Relaxed structures: amorphous Ti69Hf23Ta8 oxide

A learned potential made each cell by melting and quenching, and DFT then relaxed it at 0 K.

A cell of the glass, with its volume free (Hf8O67Ta2Ti23), relaxed in r2SCAN+rVV10:
100
Lattice="10.5211 0 0 0 10.5211 0 0 0 10.5211" pbc="T T T"
Ti 2.607 6.3 0.02
Ti 10.501 3.656 0.109
O 5.845 4.118 0.363
O 1.601 4.757 0.456
O 6.002 6.813 0.516
O 9.422 8.198 0.498
O 1.013 9.76 0.642
Ti 6.946 2.479 0.688
Ti 3.995 3.584 0.746
Ti 7.958 7.18 0.784
O 2.974 7.948 0.838
O 7.168 0.578 0.979
O 5.394 9.387 1.324
O 5.005 2.178 1.377
O 8.411 5.642 1.483
O 3.62 5.576 1.558
O 2.928 0.497 1.652
Hf 4.669 7.537 1.86
O 10.461 3.703 1.968
Ti 2.046 9.482 2.107
O 2.927 3.13 2.278
O 7.36 8.151 2.417
O 7.471 3.025 2.451
Hf 1.681 4.829 2.59
Ti 6.863 10.034 2.604
O 0.966 6.698 2.686
Ti 3.97 1.683 2.976
Hf 8.934 4.424 3.009
O 8.374 0.399 3.264
O 3.537 8.712 3.257
O 0.772 9.93 3.331
O 5.709 0.83 3.42
O 5.409 6.501 3.411
O 5.074 3.292 3.934
O 8.774 6.189 3.999
O 0.296 4.674 4.182
O 2.88 5.236 4.181
Hf 7.113 2.082 4.317
O 3.009 1.14 4.415
Hf 7.153 7.279 4.367
Ti 9.854 10.309 4.39
Hf 0.117 6.89 4.503
O 6.422 9.224 4.49
O 0.396 1.749 4.615
Ta 4.656 5.022 4.558
O 9.326 8.588 4.635
O 8.765 3.223 4.659
O 6.629 5.358 5.071
O 1.634 8.049 5.079
Ti 3.278 8.506 5.074
Ti 0.024 3.252 5.474
O 8.116 0.644 5.621
O 4.312 7.097 5.707
Ti 1.858 1.068 5.883
O 6.55 2.81 6.146
O 1.902 2.966 6.154
Ti 7.07 9.75 6.208
O 0.257 10.504 6.187
O 0.261 5.971 6.345
O 3.165 9.946 6.307
O 7.246 7.764 6.383
O 4.496 4.716 6.466
Ti 6.692 4.65 6.777
O 8.463 4.796 7.028
O 10.001 2.581 7.155
O 5.927 0.057 7.401
O 8.438 9.516 7.437
O 4.364 2.393 7.516
O 2.36 7.425 7.529
Ti 9.462 0.555 7.553
Ta 3.922 6.335 7.556
Ti 6.111 1.889 7.817
Ti 2.788 3.022 7.915
O 6.023 6.132 7.855
O 1.993 1.325 7.963
O 2.356 4.982 8.005
Ti 0.693 6.098 8.029
Ti 3.275 9.266 8.067
O 8.066 1.681 8.159
Ti 7.935 7.68 8.163
Ti 8.746 3.493 8.332
O 9.794 7.576 8.293
O 4.585 8.061 8.354
O 6.727 3.796 8.512
O 10.304 4.588 8.933
O 1.715 9.461 8.902
O 10.028 10.439 9.109
O 4.139 5.712 9.52
O 7.887 6.235 9.519
O 7.167 8.714 9.478
O 3.951 10.409 9.475
O 6.024 1.634 9.65
Ti 6.159 5.512 9.688
Ti 0.066 8.724 9.743
O 1.119 7.027 9.777
O 3.172 2.725 9.876
Hf 2.078 0.686 10.039
Hf 5.897 10.157 10.062
O 0.669 2.118 10.314
O 8.573 3.177 10.348

A cell of the glass, with its volume free (Hf7O68Ta4Ti22), relaxed in r2SCAN+rVV10:
101
Lattice="10.5662 0 0 0 10.5662 0 0 0 10.5662" pbc="T T T"
O 3.77 4.911 0.129
O 10.156 5.193 0.217
Ti 7.836 7.646 0.239
Ti 3.898 1.284 0.323
O 6.603 3.93 0.359
O 1.973 6.457 0.403
Hf 10.188 9.845 0.371
O 5.128 10.466 0.499
O 6.076 8.272 0.597
Ti 8.427 4.418 0.779
O 7.833 6.122 1.126
Ti 0.243 6.876 1.143
Ti 6.907 10.539 1.13
O 10.421 1.108 1.219
O 8.342 9.381 1.173
O 2.569 0.573 1.392
O 1.28 3.126 1.39
Ti 5.16 4.428 1.375
Ti 2.238 4.75 1.412
O 0.973 8.732 1.351
O 4.524 2.485 1.558
O 3.816 8.35 1.989
O 7.41 1.307 2.229
O 5.399 6.1 2.257
O 8.868 3.705 2.411
Ti 5.491 7.997 2.379
O 3.446 4.453 2.632
O 1.047 5.646 2.586
O 9.781 7.227 2.61
Hf 2.355 9.522 2.641
O 6.256 9.717 2.811
Ti 0.947 1.935 2.937
O 5.874 3.838 3.106
O 0.798 0.117 3.588
Ti 4.309 2.791 3.576
O 2.567 2.1 3.655
Ta 7.124 0.644 3.99
O 1.524 8.123 3.977
O 6.492 7.406 4.076
O 5.234 1.284 4.183
Ti 8.87 3.61 4.174
Ta 0.246 6.572 4.161
Hf 5.67 5.505 4.346
O 8.628 9.97 4.261
O 0.056 2.756 4.372
O 3.551 9.627 4.387
O 3.81 6.717 4.749
O 8.008 2.089 4.755
O 9.558 5.283 4.843
O 4.259 4.041 5.029
O 7.335 4.561 5.14
Ti 10.559 9.821 5.062
O 9.793 7.936 5.232
Hf 7.76 8.388 5.308
O 1.531 5.841 5.388
Ti 2.876 8.148 5.49
O 6.389 9.98 5.544
Ti 4.626 10.544 5.729
O 10.222 0.629 6.115
Ta 3.19 5.233 6.225
O 1.419 9.278 6.162
O 5.232 5.898 6.426
O 2.202 3.508 6.532
Hf 0.532 2.348 6.635
Ti 8.393 5.049 6.647
O 7.563 6.815 6.62
O 4.587 1.454 6.688
O 3.816 9.264 6.826
O 9.614 3.716 6.976
O 8.404 9.22 7.085
O 2.838 6.871 7.279
O 2.004 1.137 7.404
O 7.487 1.668 7.723
Ti 6.195 6.234 7.934
Hf 3.518 2.503 7.986
O 7.062 4.606 7.98
O 9.57 6.029 7.973
O 3.783 4.626 8.063
Hf 2.058 9.745 8.122
Ti 9.358 7.998 8.272
O 0.464 8.437 8.27
Ti 7.602 10.511 8.299
O 6.05 9.564 8.564
O 0.353 2.696 8.807
Ti 10.284 4.598 8.943
O 1.407 5.194 8.859
O 4.943 6.897 9.136
O 7.542 7.278 9.089
O 3.657 0.049 9.216
Ti 6.978 2.633 9.211
O 5.163 2.394 9.264
Ta 3.019 6.259 9.257
O 8.968 9.745 9.284
O 2.961 8.273 9.432
O 0.932 0.166 9.645
Ti 4.726 9.101 9.692
O 8.714 3.514 9.751
O 2.676 2.36 9.878
O 7.349 0.993 10.094
Ti 0.944 1.898 10.352
O 9.748 7.713 10.376

A cell of the glass, with its volume free (Hf8O67Ta2Ti23), relaxed in r2SCAN+rVV10:
100
Lattice="10.6053 0 0 0 10.6053 0 0 0 10.6053" pbc="T T T"
O 9.055 8.465 0.043
Hf 8.202 10.467 0.041
Ti 0.621 2.945 0.142
Ti 9.943 5.438 0.291
O 4.024 8.706 0.303
O 9.527 3.54 0.413
O 5.68 2.774 0.534
O 2.189 1.706 0.609
O 1.228 9.322 0.647
Ti 7.553 3.571 0.846
O 3.376 5.329 0.805
Ti 4.181 1.663 0.873
O 6.697 9.73 0.963
O 8.203 5.428 1.078
Ti 0.955 0.467 1.314
O 0.321 6.532 1.324
O 5.776 7.102 1.27
O 7.959 1.742 1.372
Hf 10.223 8.345 1.651
O 9.602 10.321 1.771
O 1.363 3.827 1.933
O 4.436 0.368 2.148
O 0.039 1.913 2.177
Hf 5.272 8.889 2.195
Ti 2.951 4.595 2.348
O 4.02 2.951 2.439
O 6.715 4.166 2.507
Hf 7.228 6.419 2.644
O 1.944 0.161 2.825
Ti 8.896 1.164 2.913
O 9.058 7.291 2.956
O 0.827 8.457 3.346
O 10.075 4.775 3.491
O 2.061 5.739 3.522
O 6.597 8.154 3.475
Ti 0.431 3.176 3.582
O 3.86 8.063 3.593
Ti 3.34 1.306 3.68
Ti 5.483 3.645 3.745
O 4.503 5.182 3.728
O 7.822 0.31 4.006
O 2.098 2.531 4.107
O 9.206 2.594 4.129
Hf 0.211 6.59 4.069
O 10.458 0.324 4.44
Ti 1.282 9.859 4.453
O 4.909 1.939 4.567
O 7.429 5.859 4.599
Ti 3.441 6.654 4.57
O 3.072 0.063 5.008
O 6.74 3.428 5.14
Hf 8.753 4.314 5.232
O 9.479 8.588 5.266
O 1.699 7.052 5.489
Ti 8.078 7.477 5.54
O 9.647 6.144 5.601
O 0.414 3.728 5.717
Hf 8.856 10.467 5.715
Ti 5.971 1.968 6.166
O 3.326 4.075 6.161
O 7.223 9.148 6.241
O 4.167 6.564 6.256
O 1.447 9.399 6.286
O 7.443 1.094 6.638
O 5.02 0.35 6.962
O 2.059 1.684 7.112
Ta 1.744 3.66 7.057
Hf 3.044 10.505 7.079
O 10.009 0.603 7.245
O 8.621 4.115 7.204
O 8.09 6.998 7.319
Ti 4.461 5.137 7.393
O 6.214 5.271 7.352
Ta 1.556 7.558 7.362
O 5.411 2.934 7.601
O 1.605 5.614 7.682
Ti 6.551 10.03 7.749
O 10.519 8.107 8.025
O 3.1 8.587 7.954
Ti 7.756 5.185 8.306
Ti 0.561 1.068 8.452
O 0.692 2.914 8.747
O 3.238 4.067 8.696
O 8.237 9.59 8.669
Ti 8.858 7.835 8.833
O 5.637 8.911 8.753
O 1.97 10.493 8.937
O 4.385 6.267 9.063
O 6.998 0.946 9.288
Ti 5.846 2.3 9.3
O 9.425 5.956 9.267
O 7.114 6.863 9.531
O 7.196 3.86 9.628
O 1.864 7.254 9.557
O 4.37 1.237 9.737
Ti 2.653 5.488 9.705
Ti 5.515 7.456 9.949
Ti 2.539 8.908 9.934
O 10.414 1.033 10.237
O 1.05 4.684 10.279

A cell of the glass, with its volume free (Hf8O67Ta2Ti23), relaxed in r2SCAN+rVV10:
100
Lattice="10.5144 0 0 0 10.5144 0 0 0 10.5144" pbc="T T T"
O 3.333 6.047 0.119
O 0.533 6.476 0.102
O 4.411 0.725 0.21
O 4.385 3.542 0.243
Ti 2.107 7.497 0.365
O 8.761 1.588 0.489
O 5.772 6.036 0.686
O 9.034 7.83 0.694
O 0.949 2.096 0.77
O 9.025 4.07 0.86
O 7.253 9.719 0.945
Hf 7.031 7.64 1.199
O 10.193 10.074 1.17
Ti 7.648 2.937 1.513
Hf 4.284 2.018 1.724
Ti 4.583 4.985 1.761
Ti 8.419 0.122 1.901
Ti 10.097 6.534 1.899
O 1.412 7.772 2.001
Ti 0.803 0.765 2.077
O 3.211 3.767 2.295
O 2.653 1.085 2.353
O 5.799 3.365 2.446
O 8.115 6.27 2.371
O 7.275 1.4 2.476
O 5.648 8.417 2.498
O 0.452 5.166 2.608
O 3.445 6.178 2.74
O 9.83 1.42 2.862
O 5.009 0.425 3.038
O 5.717 5.73 3.233
O 8.306 3.668 3.366
O 9.916 7.6 3.451
O 8.072 9.494 3.516
Ti 4.608 7.316 3.641
Hf 2.092 4.696 3.703
O 1.221 10.231 3.691
Ti 7.407 5.217 3.833
O 3.289 8.681 3.822
Ti 6.231 9.839 3.896
Hf 3.204 0.18 4.119
Hf 1.178 8.279 4.223
O 3.994 2.352 4.323
O 1.121 3.078 4.31
Hf 9.771 2.629 4.477
Ti 5.842 2.538 4.563
O 6.463 7.948 4.712
O 1.677 6.394 4.761
Ti 8.53 8.001 4.764
O 6.835 0.997 4.913
O 8.332 6.131 5.136
O 6.54 4.119 5.283
O 4.337 6.872 5.444
O 9.896 0.98 5.523
O 10.093 8.773 5.521
O 5.117 9.818 5.529
O 3.062 4.46 5.709
O 2.662 0.815 5.906
O 9.111 3.659 6.163
Ta 3.113 2.594 6.312
O 2.057 8.415 6.265
O 5.189 2.109 6.357
Ti 5.503 7.908 6.505
O 7.966 8.943 6.473
Hf 2.599 6.404 6.611
Ti 9.476 10.24 6.639
Ti 6.137 0.516 6.753
O 1.277 2.713 6.974
Ti 7.695 4.767 6.954
O 0.834 5.361 7.12
O 7.903 0.863 7.188
O 6.848 6.775 7.231
Ti 10.462 3.673 7.548
O 4.226 7.283 7.796
O 0.348 10.117 7.831
O 5.923 9.328 7.899
O 6.984 3.453 8.01
Ti 1.845 9.129 7.988
O 3.604 2.791 8.148
O 9.004 5.254 8.099
Ti 7.694 8.2 8.278
O 3.252 10.238 8.333
O 1.763 7.175 8.452
O 5.799 1.149 8.62
O 9.486 7.684 8.646
O 9.556 2.423 8.738
O 5.093 5.079 8.692
Ti 0.157 6.113 8.748
Hf 7.821 1.469 9.149
Ta 5.202 3.263 9.069
O 8.503 9.914 9.153
O 0.535 4.302 9.346
Ti 4.618 10.035 9.44
Ti 4.754 6.687 9.626
O 6.613 7.69 9.694
O 1.263 9.015 9.959
Ti 9.907 9.029 10.1
O 3.974 8.429 10.234
O 6.684 2.741 10.414
Ti 10.207 3.042 10.455

A cell of the glass, with its volume free (Hf7O70Ta4Ti23), relaxed in r2SCAN+rVV10:
104
Lattice="10.6849 0 0 0 10.6849 0 0 0 10.6849" pbc="T T T"
Ti 4.569 7.676 0.239
Ti 3.948 0.671 0.307
O 0.722 5.564 0.334
O 2.079 0.688 0.431
O 5.63 3.755 0.467
Ti 7.044 2.618 0.605
O 2.841 4.374 0.563
O 7.438 0.765 0.918
O 0.593 3.046 1.081
O 8.58 3.337 1.093
O 3.747 9.465 1.105
Ta 7.686 7.097 1.176
O 8.009 9.147 1.155
Ti 9.243 10.653 1.342
O 1.315 7.609 1.483
O 4.982 1.318 1.623
O 9.55 7.063 1.619
Ti 2.042 5.732 1.69
O 3.588 6.811 1.716
Hf 1.789 9.734 1.682
O 5.838 7.787 1.891
O 10.467 9.519 2.26
Ti 9.91 3.001 2.397
O 9.611 1.257 2.516
O 7.421 5.9 2.599
O 0.653 5.694 2.997
O 1.903 0.607 3.205
Ta 4.402 7.843 3.214
O 5.763 3.476 3.272
O 2.861 4.647 3.261
Hf 10.539 7.686 3.319
Ti 5.326 0.711 3.355
O 2.466 8.556 3.378
O 4.97 9.685 3.513
O 8.649 3.567 3.649
O 4.864 6.092 3.914
O 0.363 3.4 4.068
Ti 4.276 3.716 4.205
Hf 7.085 4.783 4.172
O 6.822 0.732 4.284
O 4.14 1.781 4.314
O 8.901 7.753 4.391
Ta 1.496 4.932 4.661
Ti 2.316 1.299 4.764
O 1.013 6.88 5.033
O 0.371 9.433 4.989
O 9.317 1.263 5.093
O 4.034 7.999 5.219
Ti 2.157 8.803 5.241
O 2.566 3.297 5.327
O 8.952 5.245 5.397
O 6.665 6.423 5.499
Hf 9.617 3.279 5.567
O 2.783 10.419 5.625
O 5.265 4.325 5.71
O 7.498 3.07 5.758
Ti 4.633 6.329 5.878
Ti 8.393 6.888 5.913
O 2.902 5.67 6.025
Ti 10.374 0.059 6.07
Hf 7.529 0.968 6.064
O 0.879 1.605 6.133
O 0.589 4.498 6.5
O 8.629 9.991 6.466
O 10.049 7.36 6.988
O 2.165 8.139 7.042
O 3.412 1.973 7.2
Ti 6.346 3.637 7.229
Ti 1 6.568 7.177
Ti 1.934 2.962 7.33
O 4.98 9.997 7.333
O 6.128 1.713 7.433
O 9.181 2.054 7.427
O 4.892 7.117 7.563
O 7.525 4.863 7.74
O 7.614 7.568 7.654
Ti 3.781 8.691 7.864
O 0.072 10.15 7.905
Ti 4.556 0.894 8.154
Hf 9.088 8.835 8.188
O 5.166 4.429 8.402
O 2.366 4.069 8.724
O 2.847 10.514 8.653
Hf 6.456 6.246 8.812
O 0.901 1.999 8.868
O 0.983 6.776 8.913
O 7.911 10.247 9.063
Ta 9.432 2.283 9.264
Ti 1.214 0.102 9.368
O 10.088 3.991 9.42
O 7.545 2.501 9.533
O 3.535 8.211 9.533
O 4.077 2.121 9.758
O 9.313 7.869 9.902
O 5.292 10.676 9.854
Ti 4.264 4.082 10.056
O 4.77 6.034 10.189
O 6.308 8.109 10.152
Ti 1.124 3.889 10.271
O 9.936 0.745 10.435
O 0.911 9.241 10.409
Ti 6.893 9.954 10.437
O 7.541 5.878 10.47
Ti 0.227 7.393 10.585

A cell of the glass, with its volume free (Hf8O67Ta2Ti23), relaxed in r2SCAN+rVV10:
100
Lattice="10.5732 0 0 0 10.5732 0 0 0 10.5732" pbc="T T T"
O 3.456 0.087 0.118
O 10.499 2.918 0.136
O 0.077 10.352 0.125
Ti 10.086 5.618 0.34
Hf 8.111 8.37 0.302
Ti 2.513 7.115 0.361
O 7.239 1.628 0.666
Ti 1.662 10.471 0.787
O 10.009 7.394 0.922
Ti 4.639 9.327 0.861
O 6.432 9.742 0.864
Ti 1.564 3.304 0.982
O 8.298 5.305 1.363
Ti 4.823 3.752 1.69
O 5.771 5.464 1.678
O 3.878 7.857 1.698
O 1.779 1.61 1.822
O 4.62 1.92 1.835
O 0.433 4.611 1.908
O 8.805 9.037 2.14
Hf 6.308 0.773 2.241
O 3.069 3.996 2.192
O 1.763 7.014 2.279
O 1.376 9.425 2.293
O 3.997 10.18 2.529
Ti 10.555 8.132 2.653
O 6.323 3.331 2.932
Hf 7.161 5.46 3.23
Ti 2.973 8.686 3.28
Hf 3.22 1.461 3.355
Ti 1.16 5.524 3.363
O 6.363 9.544 3.375
O 7.839 1.089 3.455
O 10.319 6.579 3.636
O 7.756 7.275 3.828
Ti 8.055 8.996 3.909
O 8.453 4.168 4.146
O 5.191 1.052 4.277
Ti 7.365 2.585 4.335
O 9.982 9.227 4.3
O 2.324 10.544 4.379
O 1.748 8.167 4.622
O 0.613 4.089 4.691
O 5.951 5.41 4.739
O 2.517 5.829 4.809
O 4.197 8.505 4.797
O 3.347 2.681 4.961
Ti 5.463 9.875 5.061
Ti 0.876 9.766 5.382
O 8.835 2.181 5.533
Ti 9.494 4.043 5.744
O 7.248 9.548 5.685
O 6.273 2.911 5.844
Ti 1.636 4.88 6.102
O 0.758 0.995 6.185
Ti 4.566 2.1 6.165
Ti 2.902 7.594 6.241
O 10.507 5.57 6.49
O 5.008 0.233 6.595
Hf 6.143 4.931 6.615
O 8.176 4.734 6.846
O 4.826 6.558 6.857
O 1.44 8.87 6.864
O 8.178 7.296 7.025
O 9.582 9.95 6.991
Ti 9.28 1.265 7.074
O 10.183 3.014 7.313
O 2.403 6.125 7.365
Ti 7.936 8.964 7.405
O 3.292 1.597 7.485
O 1.954 3.653 7.47
O 4.647 3.77 7.458
O 3.8 8.595 7.507
Ti 1.431 1.771 7.649
Ti 9.467 6.232 7.955
O 6.307 8.88 8.212
O 7.999 1.753 8.315
O 10.526 7.495 8.466
Hf 3.939 10.46 8.529
O 6.264 5.709 8.633
Ta 5.169 7.391 8.581
O 1.917 0.143 8.696
O 10.402 1.206 8.663
Hf 3.278 4.556 8.705
Hf 0.268 9.484 8.811
O 10.141 4.818 9.119
O 5.405 1.103 9.161
Ti 9.532 3.033 9.199
O 8.717 9.27 9.259
Ti 6.648 2.214 9.71
O 7.875 3.819 9.721
O 3.839 6.264 9.708
O 8.523 6.455 9.801
O 4.304 8.709 9.764
O 2.63 3.271 10.088
O 1.709 8.53 10.253
O 5.473 3.795 10.433
Ta 6.876 5.369 10.536
O 1.424 5.713 10.528
O 6.364 7.31 10.538
